Relaxed structures from a DFT study of the reaction H* + H* → H2(g) (recombinative desorption) at two neighbouring top atoms (C-H and C-H) on H-covered diamond(111)

They can include metastable forms, forms that only their symmetry keeps from distorting, and reference structures, such as a clean host or a free molecule. Many lattices were held, and may come from another functional. Learned potentials proposed many of the starting structures, and made any amorphous part.

A slab (96 C and 32 H atoms), relaxed in r2SCAN+rVV10 with the first 48 atoms held:
128
Lattice="10.0618 0 0 -5.0309 8.7138 0 0 0 20" pbc="T T F"
H 1.258 0.726 6
H 3.773 0.726 6
H 6.289 0.726 6
H 8.804 0.726 6
H 0 2.905 6
H 2.515 2.905 6
H 5.031 2.905 6
H 7.546 2.905 6
H -1.258 5.083 6
H 1.258 5.083 6
H 3.773 5.083 6
H 6.289 5.083 6
H -2.515 7.261 6
H 0 7.261 6
H 2.515 7.261 6
H 5.031 7.261 6
C 1.258 0.726 7.08
C 3.773 0.726 7.08
C 6.289 0.726 7.08
C 8.804 0.726 7.08
C 0 2.905 7.08
C 2.515 2.905 7.08
C 5.031 2.905 7.08
C 7.546 2.905 7.08
C -1.258 5.083 7.08
C 1.258 5.083 7.08
C 3.773 5.083 7.08
C 6.289 5.083 7.08
C -2.515 7.261 7.08
C 0 7.261 7.08
C 2.515 7.261 7.08
C 5.031 7.261 7.08
C 0 0 7.593
C 2.515 0 7.593
C 5.031 0 7.593
C 7.546 0 7.593
C -1.258 2.179 7.593
C 1.258 2.179 7.593
C 3.773 2.179 7.593
C 6.289 2.179 7.593
C -2.515 4.357 7.593
C 0 4.357 7.593
C 2.515 4.357 7.593
C 5.031 4.357 7.593
C -3.773 6.535 7.593
C -1.258 6.535 7.593
C 1.258 6.535 7.593
C 3.773 6.535 7.593
C 0 0 9.136
C 5.031 0 9.136
C 7.546 0 9.135
C 1.257 2.179 9.138
C 3.775 2.179 9.137
C 6.288 2.178 9.136
C 8.803 2.179 9.135
C -2.515 4.357 9.136
C -0.001 4.358 9.135
C 2.515 4.357 9.136
C 5.033 4.358 9.135
C -3.773 6.534 9.135
C -1.258 6.536 9.136
C 1.258 6.535 9.135
C 3.773 6.535 9.136
C -2.515 8.712 9.137
C -0.003 1.453 9.644
C 2.517 1.451 9.638
C 7.546 1.452 9.649
C -1.257 3.63 9.65
C 1.255 3.633 9.644
C 3.776 3.633 9.643
C 6.289 3.63 9.649
C -2.515 5.809 9.649
C 0 5.809 9.649
C 2.515 5.809 9.65
C 5.031 5.809 9.649
C -3.773 7.984 9.643
C 1.258 7.988 9.649
C 3.773 7.987 9.65
C 5.031 1.452 9.652
C -1.257 7.988 9.652
C 0.003 1.45 11.212
C 2.512 1.454 11.235
C 5.03 1.452 11.201
C 7.547 1.452 11.198
C -1.256 3.629 11.198
C 1.261 3.629 11.212
C 3.771 3.628 11.21
C 6.288 3.63 11.198
C -2.515 5.81 11.198
C 0.001 5.808 11.198
C 2.515 5.809 11.199
C 5.031 5.809 11.198
C -3.772 7.991 11.21
C -1.258 7.988 11.201
C 1.258 7.987 11.197
C 3.773 7.987 11.199
C 1.255 0.724 11.593
C 2.516 2.908 11.592
C 3.778 0.723 11.701
C 6.29 0.726 11.685
C 8.803 0.723 11.691
C 0.002 2.904 11.697
C 5.032 2.902 11.691
C 7.547 2.904 11.684
C -1.257 5.083 11.684
C 1.26 5.085 11.691
C 3.772 5.085 11.69
C 6.289 5.083 11.685
C -2.513 7.262 11.691
C 0.001 7.261 11.685
C 2.515 7.262 11.685
C 5.028 7.262 11.689
H 3.791 0.715 12.804
H 6.291 0.725 12.791
H 8.799 0.72 12.796
H -0.005 2.907 12.8
H 5.034 2.901 12.796
H 7.547 2.904 12.79
H -1.257 5.083 12.79
H 1.26 5.09 12.796
H 3.771 5.088 12.794
H 6.289 5.083 12.791
H -2.511 7.26 12.796
H 0.002 7.26 12.791
H 2.515 7.262 12.791
H 5.025 7.26 12.794
H 2.145 2.089 14.222
H 2.15 1.951 14.957

A slab (96 C and 30 H atoms, net moment 2 μB), relaxed in r2SCAN+rVV10 with the first 48 atoms held:
126
Lattice="10.0618 0 0 -5.0309 8.7138 0 0 0 20" pbc="T T F"
H 1.258 0.726 6
H 3.773 0.726 6
H 6.289 0.726 6
H 8.804 0.726 6
H 0 2.905 6
H 2.515 2.905 6
H 5.031 2.905 6
H 7.546 2.905 6
H -1.258 5.083 6
H 1.258 5.083 6
H 3.773 5.083 6
H 6.289 5.083 6
H -2.515 7.261 6
H 0 7.261 6
H 2.515 7.261 6
H 5.031 7.261 6
C 1.258 0.726 7.08
C 3.773 0.726 7.08
C 6.289 0.726 7.08
C 8.804 0.726 7.08
C 0 2.905 7.08
C 2.515 2.905 7.08
C 5.031 2.905 7.08
C 7.546 2.905 7.08
C -1.258 5.083 7.08
C 1.258 5.083 7.08
C 3.773 5.083 7.08
C 6.289 5.083 7.08
C -2.515 7.261 7.08
C 0 7.261 7.08
C 2.515 7.261 7.08
C 5.031 7.261 7.08
C 0 0 7.593
C 2.515 0 7.593
C 5.031 0 7.593
C 7.546 0 7.593
C -1.258 2.179 7.593
C 1.258 2.179 7.593
C 3.773 2.179 7.593
C 6.289 2.179 7.593
C -2.515 4.357 7.593
C 0 4.357 7.593
C 2.515 4.357 7.593
C 5.031 4.357 7.593
C -3.773 6.535 7.593
C -1.258 6.535 7.593
C 1.258 6.535 7.593
C 3.773 6.535 7.593
C 0 0 9.137
C 5.031 0 9.136
C 7.547 0 9.136
C -1.259 2.179 9.135
C 1.258 2.179 9.136
C 3.775 2.179 9.135
C 6.289 2.178 9.136
C -2.516 4.357 9.136
C -0.001 4.358 9.135
C 2.515 4.357 9.136
C 5.032 4.358 9.135
C -3.773 6.534 9.135
C -1.258 6.535 9.136
C 1.258 6.535 9.135
C 3.773 6.535 9.136
C -2.515 8.712 9.135
C -0.003 1.454 9.644
C 2.518 1.451 9.635
C 7.546 1.452 9.649
C -1.258 3.631 9.65
C 1.255 3.632 9.644
C 3.775 3.632 9.644
C 6.289 3.631 9.65
C -2.515 5.809 9.65
C 0 5.809 9.649
C -3.773 7.985 9.644
C 1.258 7.987 9.649
C 5.031 1.452 9.651
C 2.516 5.809 9.65
C 5.031 5.81 9.65
C -1.257 7.988 9.651
C 3.773 7.988 9.65
C 0.002 1.451 11.213
C 2.512 1.454 11.229
C 5.03 1.452 11.2
C 7.547 1.452 11.198
C -1.256 3.63 11.199
C 1.26 3.629 11.213
C 3.77 3.628 11.213
C 6.288 3.631 11.199
C -2.516 5.81 11.199
C 0.001 5.809 11.198
C 2.515 5.809 11.199
C 5.031 5.81 11.2
C -3.773 7.992 11.213
C -1.258 7.989 11.201
C 1.258 7.987 11.197
C 3.773 7.988 11.2
C 1.256 0.728 11.593
C 2.513 2.906 11.594
C 3.778 0.724 11.698
C 6.289 0.726 11.685
C 8.803 0.723 11.691
C 0 2.904 11.697
C 5.032 2.902 11.692
C 7.547 2.904 11.685
C -1.258 5.083 11.685
C 1.259 5.086 11.691
C 3.772 5.085 11.691
C 6.288 5.083 11.686
C -2.513 7.262 11.692
C 0.001 7.261 11.685
C 2.515 7.262 11.685
C 5.028 7.262 11.692
H 3.787 0.719 12.801
H 6.29 0.725 12.791
H 8.798 0.721 12.796
H -0.003 2.906 12.8
H 5.036 2.899 12.796
H 7.547 2.904 12.791
H -1.257 5.083 12.791
H 1.259 5.091 12.796
H 3.771 5.09 12.796
H 6.288 5.083 12.792
H -2.508 7.26 12.797
H 0.002 7.261 12.791
H 2.514 7.262 12.791
H 5.024 7.259 12.796
